Relaxed crystal structures

Mg3BN3 (P-6m2), relaxed in r2SCAN+rVV10:
{"group": "P-6m2", "cell": {"a": 3.524, "c": 8.006}, "sites": [["B", "1a", 0, 0, 0], ["N", "2g", 0, 0, 0.1674], ["Mg", "1b", 0, 0, 0.5], ["N", "1d", "1/3", "2/3", 0.5], ["Mg", "2h", "1/3", "2/3", 0.2457]]}

Li3BN2 (I4/mmm), relaxed in r2SCAN+rVV10:
{"group": "I4/mmm", "cell": {"a": 4.246, "c": 6.586}, "sites": [["B", "2a", 0, 0, 0], ["N", "4e", 0, 0, 0.2032], ["Li", "2b", 0, 0, 0.5], ["Li", "4d", 0, 0.5, 0.25]]}

Li3B4N5 (Cm), relaxed in r2SCAN+rVV10:
{"group": "Cm", "cell": {"a": 9.567, "b": 2.569, "c": 9.364, "beta": 113.29}, "sites": [["N", "2a", 0, 0, 0], ["B", "2a", 0.9454, 0, 0.1155], ["N", "2a", 0.4027, 0, 0.1768], ["B", "2a", 0.3503, 0, 0.3004], ["N", "2a", 0.8151, 0, 0.3557], ["B", "2a", 0.7499, 0, 0.4721], ["N", "2a", 0.2201, 0, 0.5297], ["B", "2a", 0.1656, 0, 0.6564], ["N", "2a", 0.649, 0, 0.7258], ["Li", "2a", 0.6497, 0, 0.0864], ["Li", "2a", 0.3443, 0, 0.9029], ["Li", "2a", 0.0401, 0, 0.8162]]}

Na3BN2 (C2/m), relaxed in r2SCAN+rVV10:
{"group": "C2/m", "cell": {"a": 5.68, "b": 5.708, "c": 5.319, "beta": 109.37}, "sites": [["Na", "2a", 0, 0, 0], ["Na", "4h", 0, 0.2569, 0.5], ["B", "2b", 0, 0.5, 0], ["N", "4i", 0.3147, 0, 0.763]]}

Li3BN2 (C2/m), relaxed in LDA:
{"group": "C2/m", "cell": {"a": 4.81, "b": 4.87, "c": 4.598, "beta": 104.19}, "sites": [["Li", "2a", 0, 0, 0], ["Li", "4h", 0, 0.2517, 0.5], ["B", "2b", 0, 0.5, 0], ["N", "4i", 0.2936, 0, 0.7459]]}
